Relaxed crystal structures

IrO2 (P-3m1), relaxed in r2SCAN:
{"group": "P-3m1", "cell": {"a": 3.119, "c": 4.311}, "sites": [["Ir", "1a", 0, 0, 0], ["O", "2d", "1/3", "2/3", 0.2069]]}

Ir9O (Pmmn), relaxed in r2SCAN:
{"group": "Pmmn", "origin": 2, "cell": {"a": 2.706, "b": 3.842, "c": 27.677}, "sites": [["Ir", "2a", 0.25, 0.25, 0.0247], ["Ir", "2a", 0.25, 0.25, 0.9262], ["Ir", "2a", 0.25, 0.25, 0.1228], ["Ir", "2a", 0.25, 0.25, 0.8275], ["Ir", "2a", 0.25, 0.25, 0.2213], ["Ir", "2a", 0.25, 0.25, 0.7302], ["Ir", "2a", 0.25, 0.25, 0.3209], ["Ir", "2a", 0.25, 0.25, 0.6319], ["Ir", "2a", 0.25, 0.25, 0.4173], ["O", "2b", 0.25, 0.75, 0.5332]]}

Ir9O (P21/m), relaxed in r2SCAN:
{"group": "P2_1/m", "cell": {"a": 4.697, "b": 2.718, "c": 22.155, "beta": 94.38}, "sites": [["Ir", "2e", 0.2492, 0.25, -0.0002], ["Ir", "2e", 0.9525, 0.25, 0.1004], ["Ir", "2e", 0.6574, 0.25, 0.2014], ["Ir", "2e", 0.3586, 0.25, 0.3028], ["Ir", "2e", 0.0567, 0.25, 0.4017], ["Ir", "2e", 0.5488, 0.25, 0.8994], ["Ir", "2e", 0.8442, 0.25, 0.7987], ["Ir", "2e", 0.1417, 0.25, 0.7004], ["Ir", "2e", 0.4593, 0.25, 0.5956], ["O", "2e", 0.748, 0.25, 0.4603]]}

Ir15O2 (P-3), relaxed in r2SCAN:
{"group": "P-3", "cell": {"a": 4.676, "c": 13.134}, "sites": [["Ir", "1a", 0, 0, 0], ["Ir", "2d", "1/3", "2/3", -0.0051], ["Ir", "6g", 0.3321, 0.0013, 0.1693], ["Ir", "6g", 0.6648, -0.0019, 0.3376], ["O", "2d", "1/3", "2/3", 0.4404]]}

Ir8O (P-3m1), relaxed in r2SCAN:
{"group": "P-3m1", "cell": {"a": 5.406, "c": 10.417}, "sites": [["Ir", "2d", "1/3", "2/3", 0.1057], ["Ir", "6i", 0.8338, 0.1662, 0.1047], ["Ir", "2c", 0, 0, 0.3182], ["Ir", "6i", 0.4934, 0.5066, 0.3193], ["O", "2d", "1/3", "2/3", 0.5629]]}

Ir8O (R-3m), relaxed in r2SCAN:
{"group": "R-3m", "cell": {"a": 5.413, "c": 30.08}, "sites": [["Ir", "6c", 0, 0, 0.3728], ["Ir", "18h", 0.8333, 0.1667, 0.0359], ["Ir", "6c", 0, 0, 0.1095], ["Ir", "18h", 0.4969, 0.5031, 0.1103], ["O", "6c", 0, 0, 0.1773]]}

Ir9O (C2/m), relaxed in r2SCAN:
{"group": "C2/m", "cell": {"a": 4.763, "b": 8.273, "c": 14.01, "beta": 92.42}, "sites": [["Ir", "4i", 0.1758, 0, 0.077], ["Ir", "8j", 0.1758, 0.3324, 0.0798], ["Ir", "4i", 0.5249, 0, 0.2352], ["Ir", "8j", 0.5339, 0.3347, 0.2371], ["Ir", "4i", 0.8554, 0, 0.3882], ["Ir", "8j", 0.9103, 0.314, 0.397], ["O", "4i", 0.2308, 0, 0.4653]]}

Ir6O (P-3m1), relaxed in r2SCAN:
{"group": "P-3m1", "cell": {"a": 5.622, "c": 7.091}, "sites": [["Ir", "1a", 0, 0, 0], ["Ir", "3e", 0.5, 0, 0], ["Ir", "2d", "1/3", "2/3", 0.2902], ["Ir", "6i", 0.8516, 0.1484, 0.3136], ["O", "2d", "1/3", "2/3", 0.5728]]}

Ir3O (P-3), relaxed in SCAN:
{"group": "P-3", "cell": {"a": 4.602, "c": 6.385}, "sites": [["Ir", "6g", 0.324, -0.0049, 0.1703], ["O", "2d", "1/3", "2/3", 0.3836]]}

Ir9O (Cmcm), relaxed in r2SCAN:
{"group": "Cmcm", "cell": {"a": 2.722, "b": 38.52, "c": 5.418}, "sites": [["Ir", "4a", 0, 0, 0], ["Ir", "4c", 0, 0.5497, 0.25], ["Ir", "4c", 0, 0.45, 0.25], ["Ir", "8f", 0, 0.0999, 0.0005], ["Ir", "4c", 0, 0.6491, 0.25], ["Ir", "4c", 0, 0.3492, 0.25], ["Ir", "8f", 0, 0.1991, -0.0132], ["O", "4c", 0, 0.2327, 0.25]]}
